Relaxed structures from a DFT study of randomly placed Ta vacancies in Al3Ta (I4/mmm); D022 structure, 6.2 per 100 lattice sites, or 25% of the Ta sites

They can include metastable forms, forms that only their symmetry keeps from distorting, and reference structures, such as a clean host or a free molecule. Many lattices were held, and may come from another functional. Learned potentials proposed many of the starting structures, and made any amorphous part.

A periodic cell (144 Al and 36 Ta atoms), relaxed in PBEsol with the lattice free:
180
Lattice="-7.6229 7.6386 -8.4981 3.8089 11.4546 8.4975 11.4278 3.8161 -8.4952" pbc="T T T"
Al 1.901 11.452 -14.87
Al 7.531 7.743 -12.752
Ta 1.9 9.534 -12.751
Al 3.919 11.34 -12.751
Ta 5.721 13.371 -12.751
Ta 1.915 13.351 -12.739
Al 3.805 15.268 -12.696
Al 3.798 13.339 -10.654
Al 5.739 15.286 -10.65
Al 5.73 19.073 -10.655
Al 1.899 7.631 -10.624
Al 5.723 7.611 -10.605
Al -3.788 9.532 -10.631
Al -0.009 9.546 -10.601
Al 3.781 9.547 -10.61
Al 7.63 9.537 -10.62
Al 1.891 11.472 -10.621
Al 5.728 11.481 -10.608
Al -0.017 13.359 -10.596
Al 7.598 13.379 -10.612
Al 5.715 5.713 -8.489
Al 9.526 5.728 -8.522
Ta -3.814 7.635 -8.471
Ta 0.013 7.637 -8.47
Ta 3.812 7.642 -8.503
Ta 7.606 7.632 -8.488
Al 9.513 9.549 -8.522
Al 1.896 9.567 -8.471
Al 5.72 9.56 -8.544
Ta -3.812 11.449 -8.5
Ta -0.007 11.506 -8.454
Ta 3.816 11.468 -8.509
Ta 7.624 11.492 -8.525
Al 2.014 13.484 -8.45
Al 5.606 13.479 -8.499
Ta 0.021 15.29 -8.497
Ta 7.587 15.287 -8.494
Al 2.112 17.182 -8.486
Al 5.491 17.177 -8.52
Ta 7.609 19.055 -8.519
Al 1.912 5.718 -8.435
Al -1.897 9.548 -8.448
Al 5.698 3.805 -6.366
Al -3.8 5.717 -6.374
Al -0.008 5.709 -6.359
Al 3.822 5.713 -6.359
Al 7.609 5.717 -6.366
Al 11.423 5.723 -6.37
Al -5.718 7.63 -6.369
Al -1.9 7.621 -6.366
Al 5.697 7.645 -6.357
Al 9.522 7.636 -6.371
Al 1.903 7.664 -6.374
Al 7.614 9.549 -6.373
Al -3.836 9.563 -6.357
Al 3.816 9.559 -6.353
Al 11.432 9.554 -6.383
Al -1.896 11.449 -6.399
Al 1.894 11.442 -6.371
Al 5.704 11.47 -6.376
Al 9.534 11.47 -6.372
Al 0.015 13.367 -6.391
Al 3.81 13.369 -6.372
Al 7.621 13.358 -6.399
Al 1.892 15.297 -6.358
Al 5.736 15.289 -6.36
Al 9.491 15.291 -6.362
Al 0.016 17.171 -6.384
Al 7.609 17.182 -6.386
Al 5.725 19.065 -6.368
Al 9.51 19.055 -6.4
Al 7.591 21 -6.402
Al 0.007 9.554 -6.339
Al -3.787 13.328 -6.285
Al -1.893 15.259 -6.314
Al 3.807 17.192 -6.324
Al 1.861 19.074 -6.345
Al 0.227 3.811 -4.251
Ta -1.881 5.698 -4.252
Ta 5.702 13.369 -4.252
Al -0.074 15.146 -4.255
Al 3.684 15.175 -4.295
Al 11.575 15.163 -4.3
Al 7.62 15.287 -4.263
Ta 5.69 17.18 -4.251
Ta 9.566 17.178 -4.261
Al 3.788 19.094 -4.292
Al 7.721 19.172 -4.258
Al 3.578 3.792 -4.228
Al 7.6 3.817 -4.248
Ta 5.67 5.714 -4.233
Al 3.676 7.527 -4.2
Al 7.613 7.636 -4.23
Al -3.772 7.656 -4.25
Al -0.019 7.652 -4.22
Ta 5.662 9.534 -4.239
Ta 1.896 9.562 -4.222
Ta 9.542 9.56 -4.241
Al 7.602 11.445 -4.246
Al -3.598 11.463 -4.221
Al -0.102 11.556 -4.201
Al 3.686 11.573 -4.245
Al 11.544 11.563 -4.221
Ta 9.525 13.372 -4.248
Ta 1.882 17.193 -4.242
Al 11.423 9.538 -2.175
Al -0.008 13.379 -2.159
Al -0.006 17.194 -2.153
Al -0.014 1.91 -2.145
Al -1.903 3.814 -2.133
Al 1.899 3.822 -2.056
Al 5.702 3.828 -2.123
Al -0.017 5.713 -2.12
Al 3.808 5.713 -2.13
Al -1.904 7.615 -2.116
Al 5.725 7.641 -2.138
Al 9.502 7.645 -2.124
Al 1.914 7.651 -2.09
Al 7.611 9.544 -2.109
Al -0.006 9.551 -2.144
Al 3.821 9.581 -2.128
Al 1.898 11.449 -2.114
Al 5.726 11.438 -2.14
Al 9.494 11.434 -2.133
Al -1.905 11.467 -2.121
Al -3.831 13.35 -2.128
Al 3.862 13.361 -2.091
Al 7.619 13.375 -2.112
Al 11.431 13.36 -2.141
Al -1.917 15.256 -2.143
Al 1.885 15.303 -2.125
Al 5.716 15.277 -2.138
Al 9.54 15.269 -2.125
Al 13.348 15.294 -2.136
Al 3.805 17.184 -2.116
Al 7.62 17.18 -2.13
Al 11.439 17.169 -2.14
Al 1.896 19.086 -2.119
Al -1.799 9.686 -0.052
Al -1.819 13.254 -0.07
Al 1.885 1.895 -0.034
Ta 0.011 3.838 -0.006
Al 2.025 5.836 -0.021
Ta -0.006 7.637 0.002
Al 1.922 9.554 0.042
Ta 7.625 11.419 0.008
Ta 3.84 11.465 0.012
Al 1.778 13.249 -0.041
Al 9.622 13.242 -0.009
Al 13.224 13.228 -0.048
Al 5.741 13.352 0.043
Ta 3.81 15.243 -0.02
Ta 11.431 15.247 -0.009
Ta 15.203 15.24 -0.011
Ta -0.029 15.282 -0.012
Ta 7.639 15.256 0.007
Al -1.923 17.178 -0.039
Al 1.909 17.173 0.015
Al 5.591 5.867 0.07
Al 5.621 9.422 0.07
Al 1.901 3.824 2.118
Al 1.907 7.634 2.139
Al 3.793 9.536 2.133
Al -0.022 9.579 2.077
Al 1.921 11.46 2.139
Al 5.716 11.452 2.09
Al 0.008 13.394 2.133
Al 3.78 13.373 2.129
Al 7.649 13.37 2.131
Al 11.426 13.379 2.132
Al 1.914 15.268 2.119
Al 5.719 15.263 2.077
Ta 1.906 5.71 4.23
Al 3.855 7.732 4.207
Al 3.894 11.376 4.219
Ta 1.925 13.401 4.24
Al 7.392 11.45 4.251
Ta 9.489 13.351 4.256
Al 3.799 9.55 6.351
Al 5.698 11.461 6.392

A periodic cell (144 Al and 36 Ta atoms), relaxed in PBEsol with the lattice free:
180
Lattice="1.9154 -5.709 12.7404 -13.3695 1.8996 4.2394 -5.737 -13.3243 -4.2498" pbc="T T T"
Al -7.633 -13.286 -2.163
Al -9.572 -11.448 -2.09
Al -5.74 -11.413 -2.12
Al -7.637 -9.509 -2.079
Al -3.844 -9.543 -2.129
Al -9.442 -13.441 0.039
Al -5.853 -13.409 0.015
Ta -15.297 -11.442 -0.016
Ta -11.419 -11.416 0.02
Ta -7.649 -11.408 -0.009
Ta -3.849 -11.41 -0.012
Al -13.385 -9.531 -0.016
Al -9.446 -9.387 0.026
Al -5.769 -9.306 0.022
Ta -11.492 -7.605 -0.048
Al -9.455 -5.828 0.032
Al -2.053 -5.716 -0.004
Al -2.02 -2.032 0.046
Ta -0.038 -0.02 0.004
Al -5.678 -5.832 0.063
Al -5.723 -15.222 2.148
Al -11.489 -13.319 2.116
Al -3.834 -13.304 2.108
Al -17.203 -11.415 2.111
Al -13.376 -11.422 2.125
Al -9.569 -11.419 2.073
Al -5.739 -11.416 2.103
Al -15.282 -9.515 2.119
Al -11.502 -9.507 2.138
Al -3.839 -9.531 2.118
Al -13.382 -7.615 2.119
Al -9.565 -7.636 2.141
Al -11.481 -5.754 2.084
Al -15.268 -5.707 2.141
Al -7.641 -5.747 2.058
Al -3.825 -5.702 2.109
Al -9.531 -3.784 2.109
Al -5.742 -3.826 2.137
Al -1.904 -3.845 2.093
Al -7.615 -1.907 2.123
Al -5.723 -0.016 2.111
Al -7.65 -13.285 2.166
Al -7.628 -9.55 2.166
Al -5.751 -7.601 2.167
Al -13.296 -3.817 2.165
Al -3.787 -1.893 2.163
Al -11.371 -15.133 4.242
Ta -17.208 -13.317 4.24
Al -3.838 -11.415 4.245
Ta -5.738 -9.511 4.233
Al -15.392 -7.515 4.236
Al -7.703 -7.502 4.214
Al -3.918 -7.507 4.189
Ta -13.367 -5.719 4.223
Ta -1.879 -5.736 4.248
Al -7.611 -4.036 4.2
Al -11.336 -3.932 4.241
Al -3.83 -3.849 4.174
Al -0.111 -3.705 4.234
Ta -13.355 -1.933 4.223
Ta -9.528 -1.928 4.238
Ta -5.736 -1.92 4.246
Al -11.466 -0.018 4.242
Al -7.769 -15.105 4.251
Ta -13.36 -13.297 4.254
Ta -5.756 -13.311 4.254
Al -15.29 -11.404 4.252
Al -11.255 -11.417 4.3
Al -7.884 -11.372 4.272
Ta -13.356 -9.514 4.257
Ta -1.924 -9.508 4.252
Al -11.294 -7.615 4.256
Al -7.624 -0.004 4.252
Al -5.72 -15.214 6.346
Al -7.664 -13.282 6.336
Al -13.413 -11.396 6.348
Al -1.963 -11.41 6.343
Al -11.451 -9.477 6.279
Al -13.429 -7.627 6.324
Al -9.523 -7.619 6.344
Al -5.734 -7.635 6.347
Al -11.473 -5.722 6.332
Al -3.801 -1.919 6.341
Al -13.347 -0.005 6.333
Al -3.824 -17.125 6.376
Al -13.365 -15.229 6.361
Al -9.54 -15.232 6.376
Al -15.273 -13.326 6.38
Al -11.464 -13.326 6.355
Al -3.828 -13.313 6.392
Al -5.737 -11.419 6.366
Al -15.295 -9.508 6.361
Al -7.604 -9.524 6.353
Al -3.822 -9.496 6.378
Al -1.908 -7.629 6.372
Al -15.251 -5.682 6.38
Al -7.631 -5.719 6.385
Al -3.786 -5.721 6.363
Al -13.352 -3.807 6.355
Al -9.536 -3.781 6.373
Al -5.741 -3.783 6.363
Al -1.89 -3.827 6.369
Al -11.467 -1.926 6.357
Al -7.629 -1.917 6.367
Al -9.552 -0.003 6.357
Al -9.586 -11.394 6.472
Al -9.559 -13.324 8.435
Al -9.754 -9.508 8.443
Al -9.663 -5.813 8.421
Al -5.718 -5.723 8.426
Al -9.438 -17.022 8.48
Al -5.825 -17.012 8.512
Ta -15.258 -15.215 8.487
Ta -11.47 -15.242 8.479
Ta -3.815 -15.193 8.501
Al -5.859 -13.428 8.535
Al -17.172 -13.307 8.482
Al -13.248 -13.207 8.481
Ta -15.255 -11.393 8.51
Ta -7.645 -11.402 8.496
Ta -3.838 -11.442 8.534
Al -1.812 -9.651 8.546
Al -13.183 -9.483 8.484
Al -5.731 -9.516 8.489
Ta -7.661 -7.616 8.453
Ta -3.798 -7.635 8.5
Al -13.254 -5.839 8.479
Al -1.892 -5.722 8.492
Ta -11.469 -3.806 8.488
Ta -7.65 -3.83 8.469
Ta -3.811 -3.804 8.457
Ta -0.015 -3.77 8.504
Al -9.54 -1.898 8.478
Al -11.459 -17.147 10.6
Al -13.378 -15.227 10.598
Al -9.568 -15.237 10.617
Al -15.279 -13.315 10.605
Al -11.462 -13.348 10.619
Al -7.67 -13.34 10.588
Al -3.846 -13.309 10.589
Al -13.379 -11.409 10.591
Al -9.514 -11.39 10.604
Al -5.732 -11.4 10.624
Al -11.447 -9.517 10.612
Al -7.637 -9.527 10.605
Al -3.848 -9.529 10.626
Al -13.38 -7.627 10.596
Al -9.514 -7.631 10.601
Al -5.716 -7.615 10.619
Al -1.906 -7.588 10.59
Al -11.456 -5.693 10.634
Al -7.633 -5.71 10.603
Al -3.827 -5.717 10.626
Al 0.018 -5.722 10.637
Al -13.369 -3.827 10.594
Al -9.542 -3.811 10.603
Al -5.714 -3.812 10.602
Al -1.901 -3.844 10.585
Al -11.458 -1.904 10.61
Al -1.938 -11.429 10.676
Al -15.302 -15.24 12.74
Ta -13.388 -13.316 12.734
Al -11.566 -11.305 12.685
Ta -9.518 -9.528 12.734
Ta -5.72 -9.526 12.749
Al -11.548 -7.746 12.688
Al -7.617 -7.608 12.73
Ta -13.359 -5.751 12.749
Ta -9.566 -5.733 12.705
Ta -5.687 -5.709 12.727
Ta -1.896 -5.703 12.749
Al -11.463 -3.795 12.73
Al -7.634 -3.825 12.728
Al -15.174 -11.297 12.793
Al -3.692 -7.733 12.761
Al -7.622 -5.728 14.849
Al -13.351 -7.633 14.892
Al -9.539 -7.614 14.853
Al -11.456 -5.729 14.854
Al -9.545 -3.814 14.854

A periodic cell (144 Al and 36 Ta atoms), relaxed in PBEsol with the lattice free:
180
Lattice="-1.9025 -13.3589 -4.2546 13.3444 -1.9127 -4.2529 5.7149 -5.7176 12.736" pbc="T T T"
Al 7.634 -13.343 -6.364
Al 11.445 -13.321 -6.39
Al 9.513 -11.451 -6.382
Al 11.434 -9.56 -6.386
Al 9.504 -15.253 -6.346
Ta 13.334 -17.155 -4.286
Al 7.515 -15.396 -4.256
Al 11.412 -15.259 -4.304
Al 11.442 -11.444 -4.255
Ta 9.52 -9.547 -4.256
Al 7.529 -7.728 -4.284
Al 11.445 -7.636 -4.252
Ta 9.541 -5.721 -4.269
Al 11.572 -3.715 -4.256
Ta 5.723 -13.398 -4.234
Ta 9.495 -13.353 -4.233
Al 3.809 -11.466 -4.209
Al 7.507 -11.358 -4.207
Al 13.355 -15.269 -2.152
Al 1.881 -11.469 -2.199
Al 5.716 -11.453 -2.152
Al 9.556 -11.455 -2.152
Al 13.334 -7.638 -2.154
Al 3.812 -5.766 -2.155
Al 7.632 -5.748 -2.151
Al 9.568 -3.83 -2.17
Al 11.424 -17.182 -2.146
Al 5.707 -15.25 -2.103
Al 9.54 -15.26 -2.124
Al -0.038 -13.356 -2.113
Al 3.823 -13.364 -2.147
Al 7.617 -13.396 -2.133
Al 11.439 -13.37 -2.13
Al 13.335 -11.444 -2.143
Al 0.021 -9.536 -2.128
Al 3.821 -9.528 -2.137
Al 7.631 -9.529 -2.114
Al 11.437 -9.537 -2.112
Al 1.896 -7.635 -2.121
Al 5.725 -7.578 -2.079
Al 9.552 -7.633 -2.131
Al 11.437 -5.737 -2.119
Al 13.331 -3.852 -2.125
Al 5.723 -3.813 -2.137
Al 7.629 -1.893 -2.117
Al 2.034 -13.241 -0.07
Al 9.546 -17.178 0.006
Al 13.356 -17.163 -0.009
Ta 3.799 -15.291 -0.025
Ta 7.628 -15.272 0.003
Ta 11.435 -15.239 0.009
Al 13.354 -13.351 0.027
Al 5.701 -13.199 0.007
Ta -0.002 -11.452 -0.02
Ta 11.441 -11.442 -0.003
Al 5.731 -9.71 -0.022
Al 2.024 -9.649 -0.031
Al 9.428 -9.641 0.006
Al 13.448 -9.434 -0.005
Ta 0.038 -7.614 0.006
Ta 3.836 -7.625 -0.022
Ta 7.618 -7.62 -0.03
Ta 11.425 -7.631 -0.009
Al 13.444 -5.832 -0.038
Al 2.037 -5.615 0.026
Al 9.424 -5.623 -0.009
Al 5.721 -5.508 0.009
Ta 0.025 -3.817 0.002
Ta 11.437 -3.835 -0.008
Al 5.562 -2.006 0.001
Al 2.042 -1.82 -0.019
Al 9.424 -13.25 0.052
Al 13.347 -19.062 2.12
Al 7.637 -17.17 2.133
Al 11.436 -17.168 2.123
Al 15.254 -17.172 2.11
Al 1.908 -15.251 2.103
Al 5.727 -15.293 2.066
Al 9.537 -15.284 2.131
Al 13.339 -15.282 2.122
Al 3.814 -13.38 2.095
Al 7.595 -13.364 2.072
Al 11.448 -13.36 2.075
Al 15.279 -13.347 2.082
Al 1.89 -11.431 2.116
Al 5.727 -11.447 2.123
Al 13.319 -11.416 2.106
Al 15.265 -9.565 2.136
Al 3.842 -9.519 2.123
Al 7.605 -9.503 2.128
Al 11.428 -9.548 2.107
Al 1.906 -7.668 2.068
Al 5.713 -7.637 2.095
Al 9.551 -7.643 2.098
Al 13.326 -7.643 2.118
Al 7.612 -5.76 2.121
Al 3.852 -5.718 2.088
Al 11.44 -5.731 2.1
Al 15.26 -5.704 2.117
Al 1.925 -3.803 2.065
Al 9.553 -3.823 2.143
Al 9.553 -11.452 2.177
Al 5.737 -3.826 2.161
Al 3.811 -1.91 2.159
Al 15.351 -19.162 4.221
Ta 1.927 -17.165 4.229
Ta 13.33 -17.152 4.244
Ta 17.15 -17.172 4.227
Al 4.032 -15.254 4.223
Al 15.137 -15.171 4.233
Al 7.51 -15.124 4.234
Ta 17.135 -13.372 4.218
Ta 1.927 -13.342 4.223
Al 7.627 -11.645 4.182
Al 15.145 -11.554 4.233
Al 3.925 -11.548 4.183
Ta 5.721 -9.561 4.232
Ta 9.528 -9.586 4.234
Ta 13.336 -9.559 4.234
Ta 1.916 -9.544 4.239
Ta 17.155 -9.533 4.24
Al 7.623 -7.658 4.231
Al 11.424 -7.65 4.228
Al 15.252 -7.641 4.198
Al 3.721 -7.537 4.211
Ta 13.356 -5.742 4.229
Al 3.693 -3.919 4.184
Al 11.442 -19.07 4.261
Ta 9.527 -17.139 4.263
Al 11.423 -15.066 4.28
Al 11.43 -11.668 4.263
Ta 5.725 -5.729 4.268
Ta 9.522 -5.734 4.253
Al 7.627 -3.82 4.253
Al 3.82 -17.132 6.345
Al 9.527 -15.262 6.324
Al 5.716 -11.429 6.344
Al 9.535 -11.422 6.342
Al 7.625 -9.551 6.347
Al 11.435 -9.544 6.345
Al 17.129 -7.636 6.335
Al 9.546 -19.094 6.386
Al 11.425 -17.204 6.352
Al 7.605 -17.146 6.37
Al 13.328 -15.274 6.353
Al 5.718 -15.235 6.392
Al 3.776 -13.373 6.362
Al 15.279 -13.352 6.392
Al 7.624 -13.338 6.383
Al 11.446 -13.349 6.396
Al 13.332 -11.417 6.367
Al 17.162 -11.442 6.353
Al 3.814 -9.539 6.355
Al 15.26 -9.547 6.361
Al 5.715 -7.647 6.37
Al 9.53 -7.635 6.375
Al 13.353 -7.63 6.362
Al 3.842 -5.732 6.385
Al 7.62 -5.745 6.373
Al 11.432 -5.726 6.37
Al 5.684 -3.789 6.37
Al 5.699 -17.342 8.443
Al 9.637 -13.464 8.441
Al 5.704 -13.349 8.417
Ta 7.602 -15.258 8.464
Ta 7.627 -11.465 8.467
Ta 11.443 -11.436 8.486
Al 5.71 -9.544 8.494
Al 9.526 -9.542 8.541
Al 13.348 -9.523 8.529
Ta 7.626 -7.624 8.502
Ta 11.426 -7.606 8.509
Ta 15.271 -7.62 8.486
Al 5.817 -5.627 8.54
Al 9.425 -5.6 8.557
Al 5.718 -11.453 10.616
Al 7.604 -9.53 10.616
Al 5.734 -7.643 10.616
Al 9.526 -7.624 10.597
Al 7.615 -5.733 10.633
